Relaxed crystal structures

P2Te3 (Cm), relaxed in r2SCAN+rVV10:
{"group": "Cm", "cell": {"a": 6.739, "b": 11.763, "c": 4.333, "beta": 123.76}, "sites": [["P", "4b", 0.116, 0.3313, 0.347], ["Te", "2a", 0.6448, 0, -0.0019], ["Te", "4b", 0.1613, 0.166, 0.0111]]}

P2Te3 (P21), no spin, relaxed in r2SCAN+rVV10:
{"group": "P2_1", "cell": {"a": 6.022, "b": 4.551, "c": 11.231, "beta": 91.89}, "sites": [["P", "2a", 0.0026, 0, 0.1367], ["P", "2a", 0.2929, 0.0083, 0.4187], ["Te", "2a", 0.2518, 0.1435, 0.9709], ["Te", "2a", 0.2998, 0.6777, 0.237], ["Te", "2a", 0.3093, 0.6661, 0.5957]]}

P5Te (C2/m), relaxed in r2SCAN+rVV10:
{"group": "C2/m", "cell": {"a": 11.962, "b": 10.327, "c": 4.371, "beta": 90.37}, "sites": [["P", "4i", 0.0874, 0, 0.0879], ["P", "8j", 0.0891, 0.1651, 0.4088], ["P", "8j", 0.0931, 0.3168, 0.0413], ["Te", "4i", 0.147, 0.5, 0.398]]}

PTe3 (R-3m), relaxed in r2SCAN+rVV10:
{"group": "R-3m", "cell": {"a": 7.674, "c": 14.129}, "sites": [["P", "6c", 0, 0, 0.167], ["Te", "18h", 0.1658, 0.8342, 0.5876]]}

PTe3 (P321), no spin, relaxed in r2SCAN+rVV10:
{"group": "P321", "cell": {"a": 9.1, "c": 4.566}, "sites": [["P", "2d", "1/3", "2/3", 0.851], ["Te", "6g", 0.407, 0.1499, 0.8485]]}

P2Te3 (Cm), relaxed in r2SCAN+D4:
{"group": "Cm", "cell": {"a": 6.741, "b": 11.704, "c": 4.57, "beta": 122.64}, "sites": [["P", "4b", 0.116, 0.334, 0.344], ["Te", "2a", 0.6271, 0, -0.0055], ["Te", "4b", 0.1701, 0.1702, 0.0309]]}
